Relaxed structures: amorphous Ga49Al29In22 oxide

A learned potential made each cell by melting and quenching, and DFT then relaxed it at 0 K.

A cell of the glass, with its volume free (Al11Ga20In9O60), relaxed in r2SCAN+rVV10:
100
Lattice="10.5787 0 0 0 10.5787 0 0 0 10.5787" pbc="T T T"
Ga 3.527 0.681 0.037
O 9.926 4.417 0.107
O 0.028 9.833 0.21
O 6.634 2.029 0.356
O 5.088 0.004 0.719
Ga 0.198 5.988 0.791
O 4.303 6.685 0.818
O 10.209 1.692 0.93
O 9.31 7.161 0.857
O 7.65 10.114 0.921
Ga 3.149 5.254 1.023
Ga 9.089 9.028 1.021
In 2.814 8.231 1.28
O 2.396 1.217 1.393
O 6.469 4.427 1.448
Ga 6.032 6.246 1.522
Ga 0.762 0.314 1.706
Ga 9.911 3.368 1.825
O 1.761 6.234 1.913
O 3.736 3.783 1.966
In 6.19 9.534 2.321
In 6.651 2.463 2.421
O 7.232 7.413 2.374
O 1.42 9.196 2.402
Al 2.519 2.584 2.485
O 9.608 5.179 2.529
O 1.06 3.536 2.582
O 4.332 8.749 2.697
O 9.384 9.473 2.878
O 8.633 2.655 2.99
Al 8.636 6.554 3.232
O 5.082 6.07 3.336
O 6.796 0.566 3.475
O 0.475 0.833 3.541
Ga 4.371 4.451 3.649
In 0.92 5.391 3.736
Al 0.272 8.775 3.664
In 8.88 0.763 3.784
O 10.231 7.161 3.819
O 3.19 1.953 3.99
O 5.581 3.185 4.092
Ga 4.197 7.527 4.067
O 2.856 4.768 4.581
Ga 1.707 1.226 4.854
O 7.993 6.348 4.921
O 2.664 7.766 4.93
O 5.61 8 5.221
Al 4.749 2.155 5.261
O 0.527 9.122 5.346
O 4.733 0.464 5.599
O 1.021 2.724 5.744
O 0.678 5.304 5.782
O 9.257 0.96 5.913
Al 6.599 6.693 5.903
Al 2.159 4.103 6.078
Al 5.271 9.496 6.073
O 2.05 0.104 6.258
O 8.825 4.079 6.336
In 9.694 6.474 6.338
Al 2.155 8.806 6.258
O 6.336 2.317 6.45
Ga 9.939 2.641 6.486
O 3.59 2.843 6.496
O 5.869 5.203 6.626
Ga 9.997 9.933 6.552
O 8.939 8.43 6.741
O 6.802 9.848 6.843
Ga 7.122 3.877 6.931
O 3.861 9.165 7.133
In 3.478 0.92 7.476
Ga 6.697 0.955 7.57
O 6.836 7.197 7.616
O 2.375 4.78 7.683
O 1.387 7.857 7.657
Al 7.635 8.761 8.035
O 0.17 10.305 8.2
O 10.211 2.737 8.355
Ga 5.6 5.914 8.498
O 9.505 5.866 8.476
O 4.001 6.829 8.647
O 5.217 0.721 8.73
Ga 2.168 6.373 8.655
O 7.655 3.834 8.817
O 7.908 0.689 8.94
Ga 3.212 3.669 8.932
Al 9.419 4.175 8.99
In 4.529 8.774 9.086
O 4.986 4.209 9.221
Ga 0.374 8.684 9.169
O 2.869 1.874 9.285
O 8.969 8.475 9.281
O 6.473 9.101 9.427
In 9.866 1.039 9.582
Ga 8.433 6.76 9.765
O 2.27 4.782 10.118
O 6.725 6.166 10.111
O 1.163 7.189 10.114
O 2.877 9.515 10.133
Al 6.563 0.277 10.216
Ga 6.463 3.737 10.277

A cell of the glass, with its volume free (Al12Ga19In9O60), relaxed in r2SCAN+rVV10:
100
Lattice="10.4561 0 0 0 10.4561 0 0 0 10.4561" pbc="T T T"
Ga 9.545 2.714 0.028
O 0.792 3.526 0.088
O 1.924 7.404 0.074
Ga 4.143 3.12 0.26
O 5.542 4.282 0.339
Ga 0.838 5.84 0.271
O 9.53 6.345 0.314
O 7.081 0.078 0.435
O 4.617 1.388 0.423
O 2.83 9.655 0.386
Ga 5.338 6.188 0.53
O 5.114 8.203 0.495
O 10.446 9.889 0.645
O 8.019 8.172 0.883
Al 3.282 8.059 1.109
O 1.703 1.541 1.621
Ga 6.459 9.031 1.55
Al 1.604 3.338 1.806
In 7.055 3.806 1.824
In 3.474 0.45 1.899
Al 0.217 0.684 1.906
O 9.546 2.099 1.867
O 3.41 3.533 1.9
O 1.443 5.183 1.865
O 6.773 6.049 1.907
O 3.95 6.499 1.896
Al 8.609 6.646 1.895
O 8.824 4.876 2.488
O 2.836 8.804 2.737
O 5.308 10.035 2.655
O 6.086 2.194 2.777
Ga 2.834 5.614 3.102
O 9.414 7.656 3.218
Ga 9.678 3.538 3.285
O 6.579 7.995 3.414
Ga 4.445 3.154 3.463
O 0.298 10.432 3.502
O 0.99 3.356 3.551
O 5.789 4.436 3.712
Al 6.177 6.218 3.676
O 3.721 1.469 3.827
In 0.926 8.508 3.785
Ga 6.308 0.707 3.942
O 8.057 10.426 3.907
O 1.807 6.703 4.183
Ga 8.132 8.6 4.231
In 4.382 8.68 4.205
O 3.142 4.278 4.476
O 4.608 6.627 4.555
O 8.825 2.871 4.744
In 9.621 0.965 4.983
O 7.395 5.831 5.002
Ga 2.756 1.024 5.297
Al 1.605 3.591 5.335
O 2.621 9.631 5.267
O 5.581 9.887 5.309
In 6.957 3.735 5.437
O 1.125 1.826 5.637
O 6.447 1.755 5.588
O 0.33 4.875 5.881
Ga 1.286 6.464 5.92
O 0.455 8.117 6.023
O 8.291 8.373 6.065
Ga 4.447 5.915 6.285
Ga 7.548 6.755 6.573
Ga 5.565 0.588 6.739
O 9.792 0.023 6.841
O 3.854 1.381 6.78
O 5.118 4.281 6.86
O 2.399 3.634 6.992
O 2.804 6.463 6.955
O 5.789 7.06 7.015
In 1.979 9.414 7.197
O 7.894 4.153 7.255
Ga 9.633 4.669 7.336
Al 9.617 8.661 7.325
Al 4.015 2.996 7.582
O 9.024 6.451 7.831
Ga 10.425 1.234 8.091
O 10.441 3.145 8.135
O 5.839 10.11 8.317
O 3.276 8.482 8.439
O 5.667 2.371 8.512
O 0.562 8.526 8.549
O 1.52 0.45 8.691
Al 1.61 3.772 8.681
Al 2.642 6.809 8.815
In 5.31 8.093 8.753
O 8.485 8.734 8.81
In 6.614 4.273 8.882
O 1.316 5.521 8.906
O 3.218 3.284 9.197
O 4.201 6.217 9.415
O 9.2 1.16 9.487
O 6.822 6.372 9.529
Al 8.432 7.118 9.589
Ga 5.909 0.903 9.692
Al 1.354 9.44 9.924
Ga 8.717 9.892 10.272
O 8.004 3.634 10.379

A cell of the glass, with its volume free (Al12Ga20In8O60), relaxed in r2SCAN+rVV10:
100
Lattice="10.5058 0 0 0 10.5058 0 0 0 10.5058" pbc="T T T"
O 5.671 2.873 0.038
In 10.135 1.496 0.317
O 6.042 6.801 0.299
Ga 3.885 2.725 0.412
Ga 5.805 4.894 0.393
O 6.978 10.341 0.429
O 8.101 2.311 0.454
O 3.687 0.819 0.714
O 3.908 4.96 0.764
O 1.172 5.766 0.75
In 1.206 7.95 0.986
Al 10.254 4.787 1.118
O 8.951 5.896 1.148
O 10.031 10.043 1.061
Al 5.306 10.446 1.061
Ga 8.321 9.412 1.414
Al 6.963 2.603 1.816
O 2.846 2.764 1.932
O 2.991 7.424 1.964
Ga 5.849 7.543 2.028
O 1.98 9.768 2.016
Al 2.507 0.994 2.149
O 6.375 4.27 2.052
O 5.045 9.179 2.279
O 5.866 1.276 2.408
O 0.743 1.502 2.37
Ga 3.468 5.756 2.449
O 7.555 8.044 2.394
O 10.377 4.15 2.746
O 0.026 8.008 2.67
Ga 0.166 10.019 2.887
Ga 3.355 8.942 3.046
Ga 1.487 3.304 3.071
O 8.149 2.66 3.175
O 5.077 6.345 3.211
In 8.982 6.827 3.219
O 8.784 10.185 3.314
O 3.432 0.565 3.617
O 2.54 4.811 3.65
Al 9.202 3.822 4.103
O 8.128 5.206 4.089
Ga 8.331 1.14 4.213
Ga 5.111 1.382 4.228
In 6.126 4.826 4.231
O 4.766 3.23 4.447
O 0.763 9.893 4.646
O 1.804 2.768 4.819
O 3.296 8.505 4.81
Al 3.254 3.917 5.111
O 6.87 1.352 5.31
O 9.336 2.305 5.379
O 10.315 4.476 5.448
O 9.224 7.331 5.397
O 6.049 7.473 5.48
In 2.546 0.01 5.614
Al 4.322 7.397 5.704
O 3.904 5.615 5.76
O 4.55 0.505 5.871
Ga 0.134 8.655 5.857
Al 0.488 2.837 6.048
O 6.799 4.304 6.383
In 7.566 8.377 6.435
Ga 10.106 5.965 6.457
O 1.044 7.087 6.501
Ga 7.526 2.564 6.634
O 1.182 1.31 6.797
O 3.232 3.36 6.89
O 9.298 9.526 6.886
O 1.45 9.416 7.236
O 3.891 7.905 7.398
Ga 3.544 5.051 7.52
Ga 5.226 0.595 7.566
O 0.798 3.451 7.722
Al 6.575 5.254 7.838
Ga 0.168 0.129 7.963
O 7.126 6.945 8.036
Ga 2.079 7.763 7.958
O 6.452 9.623 7.953
O 6.426 1.889 8.092
Al 2.238 2.264 8.128
O 8.572 3.019 8.152
O 3.565 0.905 8.339
O 9.603 5.653 8.255
O 4.98 5.499 8.536
Al 9.953 3.956 8.641
O 2.284 5.941 8.564
O 9.225 0.608 9.026
In 5.28 7.798 8.978
Ga 7.8 9.987 9.234
O 1.313 0.96 9.431
Al 7.243 2.767 9.462
O 2.789 3.308 9.548
O 7.161 4.636 9.475
O 1.942 8.598 9.675
Ga 2.916 10.269 9.704
In 8.309 6.543 9.817
Ga 2.394 5.025 10.13
O 8.548 8.515 10.082
O 4.615 9.419 10.069
O 10.374 3.621 10.325

A cell of the glass, with its volume free (Al11Ga20In9O60), relaxed in r2SCAN+rVV10:
100
Lattice="10.6549 0 0 0 10.6549 0 0 0 10.6549" pbc="T T T"
Al 1.646 0.192 0.099
O 3.507 10.374 0.318
Ga 2.374 3.421 0.821
O 10.316 6.764 0.935
O 7.103 0.419 1.073
O 1.508 1.785 1.115
Ga 8.237 3.967 1.137
O 8.307 8.387 1.106
Al 2.934 8.896 1.133
Ga 1.303 6.056 1.151
In 9.957 1.456 1.298
O 2.702 7.138 1.31
Ga 5.795 5.217 1.533
In 5.508 1.705 1.704
O 7.571 5.997 1.664
O 6.574 3.534 1.847
O 1.6 9.915 1.818
Al 7.92 9.851 2.014
O 3.728 2.912 2.149
O 9.539 3.243 2.232
O 1.622 4.594 2.213
Ga 9.129 6.987 2.349
O 4.146 8.719 2.434
O 9.486 10.522 2.566
O 4.633 5.721 2.769
In 2.569 1.129 3.037
O 4.622 0.562 3.164
Ga 3.36 7.109 3.192
Ga 0.202 4.024 3.294
Ga 0.403 9.467 3.265
O 9.673 5.508 3.543
O 6.876 9.444 3.454
O 1.524 7.949 3.742
O 9.519 8.235 3.744
Al 5.06 9.538 3.696
O 1.187 2.578 3.863
In 3.874 4.152 3.96
O 1.193 0.096 4.356
O 2.619 5.734 4.462
O 4.58 7.785 4.653
Ga 8.046 8.758 4.743
Al 0.478 1.569 5.165
O 3.745 2.485 5.194
O 5.522 4.813 5.25
Ga 8.908 5.734 5.222
Ga 1.404 6.894 5.245
O 7.515 6.985 5.159
O 4.792 10.045 5.44
O 9.468 1.012 5.535
Ga 5.694 6.59 5.502
O 10.381 3.331 5.705
O 6.912 2.345 5.857
O 10.585 6.063 6.026
Al 8.718 2.586 6.132
In 5.311 1.176 6.198
O 8.173 4.419 6.269
Ga 3.928 8.672 6.352
O 8.025 9.498 6.386
O 1.552 1.46 6.608
O 2.349 7.716 6.593
Ga 6.38 3.994 6.745
Ga 2.846 2.786 6.809
Al 0.289 4.537 6.895
Ga 9.228 0.103 7.233
O 5.351 7.562 7.17
O 1.993 4.311 7.386
O 0.138 9.857 7.714
Al 1.61 0.133 7.757
O 8.915 1.936 7.837
O 4.318 2.254 7.785
O 3.114 9.738 7.767
O 5.192 4.941 7.879
In 6.89 8.85 8.03
O 5.884 0.063 8.155
O 9.986 4.346 8.323
Ga 2.148 7.913 8.496
O 6.902 3.242 8.568
O 0.972 6.446 8.571
Al 5.146 6.381 8.925
O 8.363 10.085 8.922
Al 8.648 3.411 8.976
Al 2.295 5.154 9.021
O 3.414 6.615 9.082
In 4.108 0.549 9.185
O 2.041 1.012 9.198
O 9.03 7.307 9.219
Ga 5.137 3.616 9.345
In 7.242 1.072 9.624
Ga 10.171 5.791 9.566
O 6.307 7.578 9.587
In 10.07 9.008 9.747
O 3.3 3.864 9.884
O 1.599 8.874 10.022
O 8.506 4.964 10.211
O 5.342 1.943 10.286
O 1.106 4.801 10.391
O 5.566 5.247 10.378
O 10.519 0.153 10.523
O 8.633 2.46 10.523
Ga 7.74 6.924 10.578

A cell of the glass, with its volume free (Al12Ga19In9O60), relaxed in r2SCAN+rVV10:
100
Lattice="10.6993 0 0 0 10.6993 0 0 0 10.6993" pbc="T T T"
Ga 7.855 1.07 0.348
O 1.729 9.381 0.281
O 6.46 2.293 0.632
In 5.353 6.474 0.568
O 9.904 9.019 0.59
O 7.239 10.05 0.564
O 8.521 4.586 0.686
In 10.623 5.055 0.696
O 7.54 7.161 0.761
O 4.287 0.381 0.913
Al 0.719 7.888 1.001
O 4.817 8.278 1.409
O 1.8 1.674 1.45
Ga 5.663 9.91 1.492
Ga 7.079 3.797 1.612
Ga 2.254 10.58 1.646
O 9.12 1.013 1.718
O 5.685 4.944 1.942
O 10.218 6.828 1.945
O 2.03 7.46 2.199
Ga 9.613 9.952 2.176
Al 8.538 7.21 2.27
O 0.382 4.295 2.508
Al 3.603 8.134 2.669
O 0.581 10.218 2.901
O 8.436 8.81 3.005
O 7.961 3.325 3.14
O 3.164 9.788 3.086
O 2.984 4.252 3.333
O 5.97 10.326 3.259
Ga 8.8 1.748 3.377
In 1.459 2.78 3.395
Ga 4.783 4.42 3.483
O 8.087 6.048 3.465
O 5.38 2.677 3.67
In 1.956 6.017 3.701
O 4.142 6.905 3.777
In 4.392 0.844 3.879
In 9.576 4.564 4.007
O 2.343 1.163 4.256
O 10.154 2.487 4.451
Al 1.278 10.432 4.531
O 8.632 0.457 4.633
In 7.3 9.525 4.688
O 0.741 4.893 5.011
Ga 7.14 6.034 5.04
O 5.6 4.961 5.116
O 6.258 7.634 5.363
O 0.957 8.917 5.523
Al 4.45 7.206 5.572
O 8.422 4.806 5.738
O 2.589 6.631 5.708
O 4.995 1.167 5.79
In 6.115 2.892 5.768
O 0.451 0.545 5.94
O 3.921 8.912 5.917
O 8.775 8.342 6.049
Al 9.429 1.497 6.055
Ga 1.4 5.474 6.627
O 7.76 2.09 6.681
Ga 2.314 8.434 6.704
Ga 10.144 9.419 6.693
O 6.517 9.929 6.7
O 2.907 1.951 7.23
Ga 7.313 8.275 7.235
O 9.173 0.158 7.273
O 10.419 2.63 7.284
Al 8.879 5.417 7.3
In 4.466 10.586 7.251
Ga 1.196 1.475 7.374
O 10.507 6.046 7.425
O 7.332 6.359 7.372
O 4.551 6.646 7.457
O 5.216 3.726 7.635
Ga 7.452 0.496 7.945
O 2.532 4.694 7.926
Ga 5.826 5.421 8.011
O 2.644 9.839 8.036
Al 3.579 3.266 8.108
O 1.889 7.258 8.111
O 0.087 8.945 8.472
Al 3.203 6.248 8.625
O 8.653 4.443 8.735
O 5.658 0.82 8.816
Al 0.138 7.162 8.812
O 7.537 9.168 8.833
Ga 9.599 2.866 8.924
O 1.063 0.921 9.238
Al 1.394 9.873 9.29
O 8.48 1.483 9.416
O 9.111 6.955 9.435
O 3.484 2.684 9.835
O 6.373 5.479 9.751
Al 8.078 5.638 10.037
O 0.307 3.417 10.109
O 3.706 6.062 10.213
Ga 8.323 8.551 10.341
Ga 4.949 1.595 10.358
Ga 1.709 2.247 10.412
O 0.822 6.667 10.384

A cell of the glass, with its volume free (Al11Ga20In9O60), relaxed in r2SCAN+rVV10:
100
Lattice="10.5837 0 0 0 10.5837 0 0 0 10.5837" pbc="T T T"
O 9.273 1.879 0.162
Ga 9.718 3.71 0.234
O 1.999 8.256 0.5
Al 2.437 4.21 0.806
O 4.49 4.329 0.903
O 9.456 9.189 1.031
O 8.029 4.335 1.116
Ga 4.638 0.465 1.327
Ga 9.765 0.483 1.303
O 0.611 3.852 1.356
Al 7.466 9.42 1.462
O 2.832 10.521 1.45
O 4.486 7.183 1.562
O 0.355 6.764 1.849
O 2.836 2.778 1.897
O 7.587 7.676 1.995
O 5.855 9.916 2.083
O 5.379 2.016 2.23
O 0.532 1.004 2.37
In 2.566 7.374 2.384
O 8.292 0.105 2.518
Al 4.367 3.42 2.494
O 2.491 5.277 2.582
Ga 5.949 7.092 2.635
Al 1.464 2.364 2.837
Ga 0.434 5.121 2.821
In 9.521 7.891 2.847
Al 7.761 4.348 2.895
Ga 1.795 10.29 3.135
O 6.264 5.284 3.29
In 6.699 0.958 3.487
O 9.199 5.19 3.475
O 2.95 8.915 3.74
O 0.258 9.305 3.686
O 7.579 2.895 3.901
O 0.952 3.587 3.967
O 2.173 1.282 4.223
O 4.097 3.6 4.245
O 5.79 8.056 4.172
O 0.896 6.122 4.468
Ga 2.416 4.894 4.639
O 5.053 0.447 4.659
Ga 4.466 9.236 4.747
O 8.912 7.509 4.882
Ga 5.402 4.896 4.968
O 3.846 5.979 5.167
In 9.721 10.088 5.223
O 9.458 1.575 5.304
Ga 9.797 5.866 5.258
Ga 3.654 1.461 5.35
O 7.687 9.976 5.604
Al 8.007 2.837 5.667
In 0.432 2.738 5.868
In 7.076 7.946 5.86
O 6.432 3.838 6.109
O 9.262 4.12 6.181
O 1.81 4.205 6.351
O 3.195 10.484 6.404
O 6.052 6.254 6.466
O 4.771 8.565 6.479
Ga 4.056 6.851 6.819
O 0.395 9.263 6.76
O 7.336 1.715 6.862
O 4.03 2.461 6.858
O 10.204 6.316 7.071
Al 7.476 10.543 7.324
O 2.41 7.3 7.449
Al 0.747 7.633 7.446
Ga 1.654 10.479 7.409
O 0.916 1.56 7.572
Ga 5.656 1.944 7.598
Ga 6.175 4.836 7.75
O 5.717 0.09 7.842
O 7.538 8.639 7.888
Al 4.222 9.668 7.855
In 2.889 3.881 8.001
Ga 9.53 4.886 8.035
O 4.348 5.493 8.226
O 8.982 0.293 8.262
O 7.789 5.022 8.612
O 5.707 3.305 8.843
O 2.734 10.042 8.864
Ga 10.203 1.517 9.026
O 10.235 3.437 8.955
O 0.187 7.903 9.107
O 4.73 8.367 9.053
Al 6.455 8.35 9.284
In 9.287 9.246 9.477
O 2.777 3.176 9.867
O 0.465 0.12 10.121
In 4.145 6.619 10.148
O 6.429 6.756 10.096
O 4.796 1.086 10.23
O 9.73 5.671 10.16
Ga 4.632 2.866 10.295
O 7.283 9.475 10.304
O 2.211 5.707 10.384
Ga 7.838 5.678 10.394
Al 2.049 9.934 10.501
Ga 0.729 6.867 10.554
